Relaxed structures from a DFT study of interstitial He at the coherent twin boundary on (111) in Rh (Fm-3m)

They can include metastable forms and reference structures, such as a clean host or a free molecule. Learned potentials proposed many of the starting structures, and made any amorphous part.

A guest at one site (HeRh192), relaxed in r2SCAN:
193
Lattice="8.0634 -4.6554 0 0 9.3109 0 0 0 35.1183" pbc="T T T"
Rh 1.343 -0.775 2.179
Rh 4.029 -0.775 2.176
Rh 6.72 -0.776 2.181
Rh 0.001 1.551 2.179
Rh 2.686 1.551 2.179
Rh 5.374 1.551 2.181
Rh 8.063 1.552 2.181
Rh 1.343 3.876 2.176
Rh 4.03 3.879 2.181
Rh 6.722 3.881 2.176
Rh 2.688 6.208 2.181
Rh 5.376 6.206 2.181
Rh 6.719 -3.877 4.373
Rh 8.06 -1.554 4.373
Rh 5.367 -1.548 4.368
Rh 1.343 0.776 4.383
Rh 4.031 0.778 4.373
Rh 6.719 0.776 4.375
Rh 2.69 3.102 4.373
Rh 5.383 3.108 4.368
Rh 1.343 5.422 4.368
Rh 4.031 5.431 4.375
Rh 0.002 7.757 4.373
Rh 2.685 7.757 4.373
Rh 6.698 -2.316 6.539
Rh 4.052 2.339 6.539
Rh 1.343 6.959 6.539
Rh 2.692 -0.003 6.563
Rh 5.368 0.007 6.56
Rh 8.06 -0.01 6.56
Rh 1.343 2.333 6.563
Rh 6.729 2.33 6.56
Rh 2.69 4.645 6.56
Rh 5.382 4.662 6.56
Rh 8.058 4.652 6.563
Rh 4.021 6.985 6.56
Rh 7.86 -2.987 8.775
Rh 4.041 -0.782 8.776
Rh 6.693 -0.747 8.776
He 1.343 0.776 8.778
Rh 8.051 1.514 8.776
Rh 5.413 1.56 8.776
Rh 2.891 1.669 8.775
Rh 1.343 3.891 8.776
Rh 4.057 3.908 8.776
Rh 6.709 3.873 8.776
Rh 2.699 6.17 8.776
Rh 5.337 6.215 8.776
Rh 1.343 8.3 8.775
Rh 6.698 -2.316 11.012
Rh 2.692 -0.003 10.989
Rh 5.368 0.007 10.992
Rh 8.06 -0.01 10.992
Rh 1.343 2.333 10.989
Rh 4.052 2.339 11.012
Rh 6.729 2.33 10.992
Rh 2.69 4.645 10.992
Rh 5.382 4.662 10.992
Rh 8.058 4.652 10.989
Rh 1.343 6.959 11.012
Rh 4.021 6.985 10.992
Rh 6.719 -3.877 13.178
Rh 8.06 -1.554 13.178
Rh 5.367 -1.548 13.183
Rh 1.343 0.776 13.168
Rh 4.031 0.779 13.178
Rh 6.719 0.776 13.176
Rh 2.69 3.102 13.178
Rh 5.383 3.108 13.183
Rh 1.343 5.422 13.183
Rh 4.031 5.431 13.176
Rh 0.002 7.757 13.178
Rh 2.685 7.757 13.178
Rh 1.343 -0.775 15.372
Rh 4.029 -0.775 15.375
Rh 6.72 -0.776 15.37
Rh 0.001 1.551 15.372
Rh 2.686 1.551 15.372
Rh 5.374 1.551 15.37
Rh 8.063 1.552 15.37
Rh 1.343 3.876 15.375
Rh 4.03 3.879 15.37
Rh 6.722 3.881 15.375
Rh 2.688 6.208 15.37
Rh 5.376 6.206 15.37
Rh 6.719 -2.328 17.564
Rh 0 0 17.566
Rh 2.687 0 17.566
Rh 5.375 0 17.565
Rh 8.063 0 17.565
Rh 1.343 2.327 17.566
Rh 4.031 2.328 17.564
Rh 6.719 2.327 17.565
Rh 2.688 4.655 17.565
Rh 5.375 4.655 17.565
Rh 1.343 6.982 17.564
Rh 4.031 6.982 17.565
Rh 6.719 -3.88 19.758
Rh 2.687 -1.552 19.758
Rh 5.375 -1.552 19.758
Rh 1.343 0.776 19.759
Rh 4.031 0.776 19.758
Rh 6.719 0.776 19.757
Rh -0.001 3.103 19.758
Rh 2.687 3.103 19.758
Rh 5.375 3.103 19.758
Rh 1.343 5.431 19.758
Rh 4.031 5.431 19.757
Rh -0.001 7.759 19.758
Rh 1.343 -0.776 21.952
Rh 4.031 -0.776 21.952
Rh 6.719 -0.776 21.952
Rh -0.001 1.551 21.952
Rh 2.687 1.551 21.952
Rh 5.375 1.551 21.952
Rh 1.343 3.879 21.952
Rh 4.031 3.879 21.952
Rh 6.719 3.879 21.952
Rh -0.001 6.207 21.952
Rh 2.688 6.207 21.952
Rh 5.375 6.207 21.952
Rh 4.031 -2.328 24.137
Rh 6.719 -2.328 24.137
Rh 0 0 24.137
Rh 2.687 0 24.137
Rh 5.375 0 24.137
Rh 1.343 2.327 24.137
Rh 4.031 2.327 24.137
Rh 6.719 2.328 24.137
Rh 0 4.655 24.137
Rh 2.687 4.655 24.137
Rh 5.375 4.655 24.137
Rh 1.343 6.983 24.137
Rh 6.719 -3.88 26.335
Rh 5.375 -1.552 26.335
Rh 1.343 0.776 26.335
Rh 4.031 0.776 26.335
Rh 6.719 0.776 26.335
Rh -0.001 3.103 26.335
Rh 2.688 3.103 26.335
Rh 5.375 3.103 26.335
Rh 1.343 5.431 26.335
Rh 4.031 5.431 26.335
Rh 0 7.758 26.335
Rh 2.687 7.758 26.335
Rh 4.031 -2.328 28.532
Rh 6.719 -2.328 28.532
Rh 0 0 28.532
Rh 2.687 0 28.532
Rh 5.375 0 28.532
Rh 1.343 2.327 28.532
Rh 4.031 2.327 28.532
Rh 6.719 2.328 28.532
Rh 0 4.655 28.532
Rh 2.687 4.655 28.532
Rh 5.375 4.655 28.532
Rh 1.343 6.983 28.532
Rh 1.343 -0.776 30.718
Rh 4.031 -0.776 30.717
Rh 6.719 -0.776 30.717
Rh -0.001 1.551 30.718
Rh 2.687 1.551 30.718
Rh 5.375 1.551 30.717
Rh 1.343 3.879 30.717
Rh 4.031 3.879 30.717
Rh 6.719 3.879 30.717
Rh -0.001 6.207 30.717
Rh 2.688 6.207 30.717
Rh 5.375 6.207 30.717
Rh 6.719 -3.88 32.911
Rh 2.687 -1.552 32.911
Rh 5.375 -1.552 32.912
Rh 1.343 0.776 32.911
Rh 4.031 0.776 32.911
Rh 6.719 0.776 32.912
Rh -0.001 3.103 32.911
Rh 2.687 3.103 32.911
Rh 5.375 3.103 32.912
Rh 1.343 5.431 32.912
Rh 4.031 5.431 32.912
Rh -0.001 7.759 32.911
Rh 6.719 -2.328 35.105
Rh 0 0 35.104
Rh 2.687 0 35.104
Rh 5.375 0 35.105
Rh 8.062 0 35.105
Rh 1.343 2.327 35.104
Rh 4.031 2.328 35.105
Rh 6.719 2.327 35.105
Rh 2.688 4.655 35.105
Rh 5.375 4.655 35.105
Rh 1.343 6.982 35.105
Rh 4.031 6.982 35.105

A guest at one site (HeRh192), relaxed in r2SCAN:
193
Lattice="8.0634 -4.6554 0 0 9.3109 0 0 0 35.1183" pbc="T T T"
Rh 6.713 -2.332 0.007
Rh 2.68 -0.004 0.007
Rh 5.369 -0.005 0.007
Rh 8.056 -0.004 0.006
Rh 1.336 2.324 0.007
Rh 4.024 2.323 0.007
Rh 6.712 2.323 0.008
Rh 2.68 4.652 0.007
Rh 5.367 4.652 0.008
Rh 8.055 4.651 0.006
Rh 1.336 6.98 0.007
Rh 4.025 6.979 0.006
Rh 8.057 -3.107 2.198
Rh 4.025 -0.78 2.198
Rh 6.713 -0.779 2.199
Rh 2.681 1.548 2.197
Rh 5.369 1.548 2.199
Rh 8.057 1.548 2.199
Rh 1.337 3.876 2.198
Rh 4.025 3.876 2.199
Rh 6.713 3.876 2.199
Rh 2.681 6.204 2.199
Rh 5.369 6.204 2.199
Rh 1.337 8.532 2.198
Rh 5.37 -1.555 4.391
Rh 8.058 -1.555 4.391
Rh 1.338 0.773 4.391
Rh 4.025 0.773 4.39
Rh 6.714 0.773 4.391
Rh 2.682 3.1 4.39
Rh 5.37 3.1 4.392
Rh 8.058 3.1 4.391
Rh 1.338 5.428 4.391
Rh 4.026 5.428 4.391
Rh 6.714 5.428 4.391
Rh 2.682 7.756 4.391
Rh 6.715 -2.33 6.574
Rh 2.683 -0.003 6.574
Rh 5.371 -0.003 6.574
Rh 8.059 -0.003 6.574
Rh 1.339 2.325 6.574
Rh 4.027 2.325 6.574
Rh 6.714 2.325 6.575
Rh 2.683 4.653 6.574
Rh 5.37 4.653 6.575
Rh 8.058 4.653 6.574
Rh 1.339 6.981 6.574
Rh 4.027 6.981 6.574
Rh 8.06 -3.105 8.77
Rh 4.028 -0.778 8.771
Rh 6.716 -0.778 8.77
Rh 2.684 1.55 8.771
Rh 5.372 1.55 8.77
Rh 8.06 1.55 8.77
Rh 1.34 3.878 8.771
Rh 4.028 3.878 8.77
Rh 6.716 3.878 8.771
Rh 2.684 6.205 8.77
Rh 5.372 6.205 8.77
Rh 1.34 8.533 8.77
Rh 6.717 -2.329 10.966
Rh 2.685 -0.001 10.967
Rh 5.373 -0.001 10.966
Rh 8.061 -0.001 10.966
Rh 1.342 2.326 10.967
Rh 4.029 2.327 10.966
Rh 6.717 2.326 10.966
Rh 2.685 4.654 10.966
Rh 5.373 4.654 10.966
Rh 8.061 4.654 10.966
Rh 1.341 6.982 10.966
Rh 4.029 6.982 10.966
Rh 5.374 -1.553 13.15
Rh 8.062 -1.552 13.149
Rh 6.718 0.775 13.149
Rh 5.374 3.103 13.15
Rh 8.062 3.103 13.149
Rh 1.342 5.431 13.15
Rh 4.03 5.431 13.149
Rh 6.718 5.43 13.149
Rh 2.686 7.759 13.149
Rh 1.342 0.775 13.151
Rh 4.031 0.775 13.15
Rh 2.686 3.104 13.15
Rh 1.344 -0.775 15.341
Rh 4.032 -0.776 15.342
Rh 6.719 -0.776 15.342
Rh 0 1.552 15.341
Rh 2.688 1.552 15.342
Rh 5.375 1.552 15.342
Rh 8.062 1.552 15.342
Rh 1.343 3.88 15.342
Rh 4.031 3.879 15.342
Rh 6.719 3.879 15.342
Rh 2.687 6.208 15.342
Rh 5.375 6.207 15.342
Rh 4.033 -2.328 17.534
Rh 6.723 -2.33 17.53
Rh -0.001 0 17.534
Rh 2.689 0 17.533
Rh 5.377 0 17.535
Rh 1.344 2.328 17.533
Rh 4.032 2.328 17.538
Rh 6.719 2.327 17.533
Rh 0.001 4.657 17.534
Rh 2.688 4.657 17.535
Rh 5.375 4.655 17.533
Rh 1.343 6.988 17.53
Rh 6.718 -3.879 19.727
Rh 5.378 -1.554 19.727
Rh 8.061 -1.55 19.721
Rh 1.344 0.776 19.722
Rh 4.036 0.776 19.723
Rh 6.719 0.778 19.729
Rh 2.689 3.107 19.723
Rh 5.378 3.105 19.73
Rh 1.343 5.435 19.727
Rh 4.033 5.43 19.729
Rh -0.001 7.758 19.727
Rh 2.689 7.757 19.721
Rh 8.059 -3.11 21.91
Rh 4.053 -0.788 21.898
Rh 6.724 -0.776 21.923
Rh 2.693 1.555 21.909
Rh 5.378 1.553 21.927
Rh 8.062 1.559 21.923
Rh 1.343 3.904 21.898
Rh 4.033 3.881 21.927
Rh 6.719 3.88 21.929
Rh 2.69 6.211 21.923
Rh 5.381 6.203 21.923
Rh 1.335 8.535 21.91
Rh 2.763 -0.119 23.999
Rh 1.279 2.453 23.999
Rh 6.718 -2.335 24.126
Rh 0.004 0.003 24.125
Rh 5.389 0.003 24.123
Rh 8.057 0.03 24.116
Rh 4.068 2.349 24.104
Rh 6.727 2.326 24.125
Rh 2.697 4.666 24.123
Rh 5.377 4.663 24.125
Rh 1.336 6.985 24.126
Rh 4.054 6.963 24.116
He 2.172 1.254 25.178
Rh 2.685 -1.551 26.333
Rh 5.367 -1.559 26.334
Rh 8.063 -1.554 26.333
Rh 6.722 0.768 26.337
Rh 5.37 3.101 26.334
Rh 8.048 3.084 26.34
Rh 1.333 5.428 26.334
Rh 4.026 5.438 26.337
Rh 6.695 5.428 26.34
Rh 4.089 0.765 26.377
Rh 2.707 3.159 26.377
Rh 1.225 0.707 26.543
Rh 6.712 -2.331 28.543
Rh 8.056 -0.005 28.547
Rh 4.023 2.323 28.549
Rh 1.337 6.979 28.543
Rh 4.024 6.98 28.547
Rh 2.695 -0.011 28.579
Rh 5.376 -0.009 28.559
Rh 1.338 2.34 28.579
Rh 6.709 2.319 28.551
Rh 8.033 4.638 28.589
Rh 2.68 4.66 28.559
Rh 5.363 4.651 28.551
Rh 8.05 -3.108 30.746
Rh 4.028 -0.784 30.744
Rh 6.712 -0.781 30.737
Rh 2.681 1.548 30.745
Rh 5.368 1.547 30.739
Rh 8.054 1.547 30.735
Rh 1.335 3.881 30.744
Rh 4.023 3.876 30.739
Rh 2.679 6.203 30.737
Rh 5.367 6.202 30.735
Rh 1.333 8.526 30.746
Rh 6.699 3.868 30.751
Rh 5.369 -1.558 32.934
Rh 8.056 -1.556 32.933
Rh 1.335 0.771 32.935
Rh 4.023 0.77 32.933
Rh 6.712 0.771 32.933
Rh 2.678 3.1 32.933
Rh 5.36 3.095 32.942
Rh 8.053 3.098 32.933
Rh 1.335 5.429 32.934
Rh 4.023 5.428 32.933
Rh 6.71 5.426 32.933
Rh 2.68 7.755 32.933

A guest at one site (HeRh192), relaxed in r2SCAN:
193
Lattice="8.0634 -4.6554 0 0 9.3109 0 0 0 35.1183" pbc="T T T"
Rh 4.031 -2.326 0.005
Rh 6.719 -2.326 0.005
Rh -0.001 0.001 0.005
Rh 2.687 0.001 0.005
Rh 5.374 0.001 0.005
Rh 8.062 0.001 0.005
Rh 1.343 2.329 0.006
Rh 4.031 2.329 0.005
Rh 6.719 2.329 0.005
Rh 2.687 4.657 0.005
Rh 5.375 4.657 0.005
Rh 1.343 6.984 0.005
Rh 5.374 -3.102 2.197
Rh 8.061 -3.102 2.197
Rh 1.342 -0.774 2.197
Rh 4.03 -0.774 2.197
Rh 6.718 -0.774 2.197
Rh 2.686 1.554 2.196
Rh 5.373 1.554 2.197
Rh 8.061 1.554 2.197
Rh 1.342 3.882 2.197
Rh 4.03 3.881 2.197
Rh 6.718 3.881 2.197
Rh 2.686 6.209 2.197
Rh 6.717 -3.877 4.39
Rh 2.685 -1.549 4.39
Rh 5.373 -1.549 4.39
Rh 8.061 -1.549 4.39
Rh 1.341 0.778 4.39
Rh 4.029 0.778 4.39
Rh 6.717 0.778 4.39
Rh 2.685 3.106 4.39
Rh 5.373 3.106 4.39
Rh 8.061 3.106 4.39
Rh 1.341 5.434 4.39
Rh 4.029 5.434 4.39
Rh 8.06 -4.653 6.574
Rh 4.028 -2.325 6.574
Rh 6.716 -2.325 6.574
Rh 2.684 0.003 6.574
Rh 5.372 0.003 6.574
Rh 8.06 0.003 6.574
Rh 1.34 2.331 6.574
Rh 4.028 2.331 6.574
Rh 6.716 2.331 6.574
Rh 2.684 4.659 6.574
Rh 5.372 4.658 6.574
Rh 1.34 6.986 6.574
Rh 5.371 -3.1 8.77
Rh 8.058 -3.1 8.771
Rh 1.339 -0.772 8.771
Rh 4.027 -0.772 8.771
Rh 6.714 -0.772 8.77
Rh 2.683 1.556 8.771
Rh 5.371 1.556 8.771
Rh 8.058 1.555 8.77
Rh 1.339 3.883 8.771
Rh 4.027 3.883 8.771
Rh 6.715 3.883 8.77
Rh 2.683 6.211 8.77
Rh 8.057 -4.651 10.967
Rh 4.026 -2.323 10.966
Rh 6.714 -2.324 10.967
Rh 2.682 0.004 10.968
Rh 5.37 0.004 10.967
Rh 8.058 0.004 10.967
Rh 1.338 2.332 10.967
Rh 4.026 2.332 10.968
Rh 6.713 2.332 10.966
Rh 2.682 4.66 10.967
Rh 5.369 4.66 10.966
Rh 1.338 6.988 10.966
Rh 6.712 -3.875 13.151
Rh 2.681 -1.546 13.15
Rh 5.369 -1.547 13.151
Rh 8.057 -1.547 13.151
Rh 1.336 0.781 13.15
Rh 4.025 0.781 13.151
Rh 6.713 0.781 13.151
Rh 2.681 3.109 13.15
Rh 5.368 3.108 13.15
Rh 8.056 3.108 13.151
Rh 1.337 5.437 13.151
Rh 4.025 5.437 13.151
Rh 5.368 -3.098 15.345
Rh 8.055 -3.1 15.344
Rh 1.335 -0.771 15.345
Rh 4.025 -0.771 15.345
Rh 6.714 -0.772 15.344
Rh 2.68 1.557 15.342
Rh 5.368 1.556 15.345
Rh 8.055 1.557 15.345
Rh 1.337 3.886 15.344
Rh 4.024 3.886 15.345
Rh 6.708 3.883 15.341
Rh 2.68 6.217 15.341
Rh 4.024 -2.324 17.539
Rh 6.71 -2.322 17.541
Rh 2.68 0.003 17.531
Rh 5.371 0.004 17.535
Rh 8.054 0.007 17.541
Rh 1.333 2.335 17.529
Rh 4.026 2.334 17.531
Rh 6.713 2.334 17.539
Rh 2.679 4.665 17.535
Rh 5.368 4.661 17.539
Rh 8.051 4.659 17.535
Rh 1.336 6.988 17.539
Rh 2.679 -1.546 19.737
Rh 5.37 -1.548 19.734
Rh 8.053 -1.545 19.735
Rh 1.317 0.772 19.701
Rh 4.033 0.776 19.715
Rh 6.715 0.78 19.734
Rh 2.678 3.131 19.701
Rh 5.367 3.11 19.737
Rh 8.053 3.109 19.735
Rh 1.334 5.441 19.733
Rh 4.023 5.439 19.735
Rh 6.706 5.436 19.733
Rh 2.601 1.603 21.753
Rh 5.375 -3.101 21.94
Rh 8.045 -3.105 21.937
Rh 4.039 -0.811 21.913
Rh 6.712 -0.771 21.942
Rh 5.41 1.565 21.913
Rh 8.061 1.552 21.94
Rh 1.336 3.897 21.937
Rh 4.029 3.894 21.935
Rh 6.71 3.886 21.941
Rh 2.678 6.214 21.941
Rh 1.331 8.532 21.935
He 3.458 1.108 23.283
Rh 8.055 -4.647 24.134
Rh 6.721 -2.334 24.135
Rh 1.336 2.333 24.138
Rh 6.74 2.325 24.14
Rh 0.007 4.658 24.135
Rh 2.677 4.66 24.134
Rh 5.401 4.683 24.142
Rh 1.333 6.949 24.142
Rh 4.045 6.968 24.14
Rh 5.42 -0.025 24.159
Rh 2.606 -0.16 24.252
Rh 4.13 2.48 24.252
Rh 5.378 -1.554 26.349
Rh 6.723 0.776 26.349
Rh 0.002 3.103 26.346
Rh 6.724 -3.873 26.351
Rh 1.34 0.783 26.366
Rh 4.037 0.774 26.363
Rh 2.681 3.105 26.366
Rh 5.402 3.119 26.384
Rh 1.342 5.426 26.351
Rh 4.037 5.427 26.351
Rh 2.688 7.73 26.384
Rh 0.007 7.758 26.351
Rh 6.721 -2.327 28.55
Rh 0.001 4.655 28.55
Rh 4.035 -2.329 28.555
Rh 0.001 0.001 28.554
Rh 2.688 -0.001 28.558
Rh 5.379 -0.001 28.552
Rh 1.347 2.327 28.555
Rh 4.034 2.329 28.558
Rh 6.723 2.327 28.555
Rh 2.688 4.655 28.554
Rh 5.379 4.659 28.558
Rh 1.344 6.98 28.558
Rh 5.378 -3.102 30.74
Rh 8.063 -3.102 30.739
Rh 4.033 -0.777 30.738
Rh 6.719 -0.775 30.735
Rh 2.688 1.553 30.737
Rh 5.378 1.553 30.738
Rh 1.343 3.881 30.739
Rh 4.033 3.882 30.739
Rh 6.721 3.881 30.738
Rh 0.001 6.206 30.74
Rh 2.688 6.206 30.738
Rh 1.344 8.534 30.739
Rh 6.72 -3.879 32.933
Rh 2.688 -1.551 32.931
Rh 5.376 -1.55 32.932
Rh 1.344 0.777 32.931
Rh 4.031 0.777 32.93
Rh 6.719 0.776 32.932
Rh 0 3.104 32.931
Rh 2.688 3.104 32.931
Rh 5.375 3.104 32.931
Rh 1.344 5.432 32.933
Rh 4.032 5.433 32.932
Rh 0 7.76 32.932

A guest at one site (HeRh192), relaxed in r2SCAN:
193
Lattice="8.0634 -4.6554 0 0 9.3109 0 0 0 35.1183" pbc="T T T"
Rh 4.032 -2.328 0.003
Rh 6.72 -2.328 0.003
Rh 0 0 0.002
Rh 2.688 0 0.003
Rh 5.376 0 0.003
Rh 1.344 2.328 0.003
Rh 4.032 2.328 0.003
Rh 6.72 2.328 0.003
Rh 0 4.656 0.003
Rh 2.688 4.656 0.003
Rh 5.376 4.656 0.003
Rh 1.344 6.983 0.003
Rh 5.377 -3.103 2.195
Rh 1.345 -0.775 2.194
Rh 4.033 -0.775 2.195
Rh 6.721 -0.775 2.195
Rh 0.001 1.553 2.194
Rh 2.689 1.552 2.195
Rh 5.377 1.553 2.195
Rh 1.345 3.88 2.195
Rh 4.033 3.88 2.195
Rh 6.721 3.88 2.194
Rh 0.001 6.208 2.195
Rh 2.689 6.208 2.195
Rh 6.722 -3.878 4.388
Rh 2.69 -1.55 4.388
Rh 5.378 -1.551 4.388
Rh 1.346 0.777 4.387
Rh 4.034 0.777 4.388
Rh 6.722 0.777 4.388
Rh 0.002 3.105 4.388
Rh 2.69 3.105 4.388
Rh 5.378 3.105 4.387
Rh 1.346 5.433 4.388
Rh 4.034 5.433 4.388
Rh 0.002 7.761 4.388
Rh 4.035 -2.326 6.572
Rh 6.723 -2.326 6.572
Rh 0.003 0.002 6.572
Rh 2.691 0.002 6.572
Rh 5.379 0.002 6.571
Rh 1.347 2.329 6.572
Rh 4.035 2.33 6.572
Rh 6.723 2.33 6.572
Rh 0.003 4.658 6.572
Rh 2.691 4.657 6.571
Rh 5.379 4.657 6.572
Rh 1.347 6.985 6.572
Rh 5.38 -3.101 8.768
Rh 1.349 -0.773 8.768
Rh 4.036 -0.773 8.768
Rh 6.724 -0.773 8.768
Rh 0.005 1.555 8.768
Rh 2.692 1.555 8.768
Rh 5.38 1.555 8.767
Rh 1.348 3.882 8.768
Rh 4.036 3.882 8.767
Rh 6.724 3.882 8.768
Rh 0.005 6.21 8.768
Rh 2.692 6.21 8.768
Rh 4.038 -2.325 10.964
Rh 6.725 -2.324 10.964
Rh 0.006 0.003 10.965
Rh 2.694 0.003 10.965
Rh 5.381 0.003 10.964
Rh 1.35 2.332 10.965
Rh 4.037 2.331 10.964
Rh 6.725 2.331 10.963
Rh 0.006 4.659 10.964
Rh 2.694 4.659 10.964
Rh 5.381 4.659 10.963
Rh 1.35 6.987 10.964
Rh 6.727 -3.876 13.147
Rh 2.695 -1.548 13.148
Rh 5.383 -1.548 13.148
Rh 1.351 0.78 13.149
Rh 4.038 0.78 13.149
Rh 6.725 0.78 13.148
Rh 0.007 3.108 13.148
Rh 2.694 3.107 13.149
Rh 5.382 3.107 13.148
Rh 1.351 5.436 13.148
Rh 4.038 5.435 13.148
Rh 0.007 7.764 13.147
Rh 5.386 -3.102 15.337
Rh 1.352 -0.771 15.341
Rh 4.04 -0.772 15.343
Rh 6.727 -0.771 15.341
Rh 0.008 1.556 15.341
Rh 2.695 1.556 15.346
Rh 5.382 1.555 15.341
Rh 1.351 3.885 15.343
Rh 4.038 3.883 15.341
Rh 6.726 3.884 15.341
Rh 0.006 6.215 15.337
Rh 2.696 6.211 15.341
Rh 4.042 -2.326 17.532
Rh 6.725 -2.322 17.528
Rh 0.007 0.004 17.531
Rh 2.699 0.003 17.533
Rh 5.383 0.006 17.536
Rh 1.352 2.336 17.533
Rh 4.041 2.333 17.539
Rh 6.726 2.331 17.534
Rh 0.007 4.664 17.532
Rh 2.697 4.659 17.536
Rh 5.382 4.66 17.534
Rh 1.352 6.985 17.528
Rh 6.723 -3.882 19.718
Rh 2.717 -1.56 19.703
Rh 5.386 -1.548 19.729
Rh 1.355 0.782 19.718
Rh 4.041 0.782 19.735
Rh 6.726 0.786 19.729
Rh 0.007 3.133 19.703
Rh 2.698 3.108 19.735
Rh 5.384 3.109 19.736
Rh 1.352 5.439 19.729
Rh 4.044 5.431 19.729
Rh 0 7.764 19.718
Rh 7.995 -2.947 21.827
Rh 1.445 8.398 21.827
Rh 4.057 -0.769 21.937
Rh 6.715 -0.741 21.935
Rh 2.728 1.575 21.924
Rh 5.386 1.553 21.941
Rh 8.059 1.554 21.943
Rh 1.362 3.898 21.937
Rh 4.038 3.888 21.941
Rh 6.716 3.878 21.936
Rh 2.716 6.186 21.935
Rh 5.375 6.203 21.943
He 0.747 0.431 22.843
Rh 6.713 -2.32 24.142
Rh 5.381 0.004 24.134
Rh 8.059 -0.002 24.135
Rh 4.029 2.327 24.134
Rh 6.716 2.312 24.14
Rh 2.694 4.658 24.134
Rh 5.36 4.661 24.14
Rh 1.347 6.974 24.142
Rh 4.028 6.98 24.135
Rh 2.731 -0.01 24.166
Rh 1.357 2.37 24.166
Rh 7.978 4.606 24.349
Rh 8.059 -1.554 26.347
Rh 5.371 -1.55 26.346
Rh 4.035 0.775 26.348
Rh 6.713 0.768 26.347
Rh 2.689 3.107 26.348
Rh 5.372 3.102 26.346
Rh 1.343 5.426 26.346
Rh 4.022 5.43 26.347
Rh 2.684 7.757 26.347
Rh 1.357 0.783 26.374
Rh 8.061 3.074 26.39
Rh 6.692 5.444 26.39
Rh 5.373 -0.002 28.548
Rh 8.061 -0.002 28.548
Rh 4.03 2.327 28.547
Rh 2.685 4.654 28.548
Rh 4.028 6.982 28.548
Rh 6.717 -2.326 28.556
Rh 2.688 -0.003 28.553
Rh 1.341 2.329 28.553
Rh 6.714 2.323 28.556
Rh 5.368 4.653 28.556
Rh 8.06 4.653 28.563
Rh 1.344 6.98 28.556
Rh 8.061 -3.102 30.737
Rh 4.031 -0.777 30.736
Rh 6.717 -0.775 30.738
Rh 5.373 1.55 30.736
Rh 8.061 1.549 30.737
Rh 2.687 1.552 30.735
Rh 1.343 3.88 30.736
Rh 4.029 3.878 30.736
Rh 6.716 3.878 30.737
Rh 2.688 6.205 30.738
Rh 5.372 6.207 30.737
Rh 1.344 8.533 30.737
Rh 6.719 -3.88 32.929
Rh 2.688 -1.552 32.93
Rh 5.375 -1.552 32.93
Rh 1.343 0.776 32.928
Rh 4.03 0.775 32.93
Rh 6.718 0.776 32.931
Rh -0.001 3.104 32.93
Rh 2.686 3.103 32.93
Rh 5.375 3.103 32.929
Rh 1.343 5.431 32.93
Rh 4.031 5.43 32.931
Rh 0 7.759 32.929
